Relaxed crystal structures

Mg3Mn2O7 (Cmc21), relaxed in r2SCAN+U:
{"group": "Cmc2_1", "cell": {"a": 17.478, "b": 4.981, "c": 5.201}, "sites": [["Mg", "4a", 0, 0.2343, 0], ["Mg", "8b", 0.1938, 0.2445, 0.1406], ["Mn", "8b", 0.1034, 0.2501, 0.5659], ["O", "4a", 0, 0.3777, 0.6226], ["O", "8b", 0.0769, 0.0646, 0.2541], ["O", "8b", 0.1332, 0.4426, 0.864], ["O", "8b", 0.2035, 0.1337, 0.5181]]}
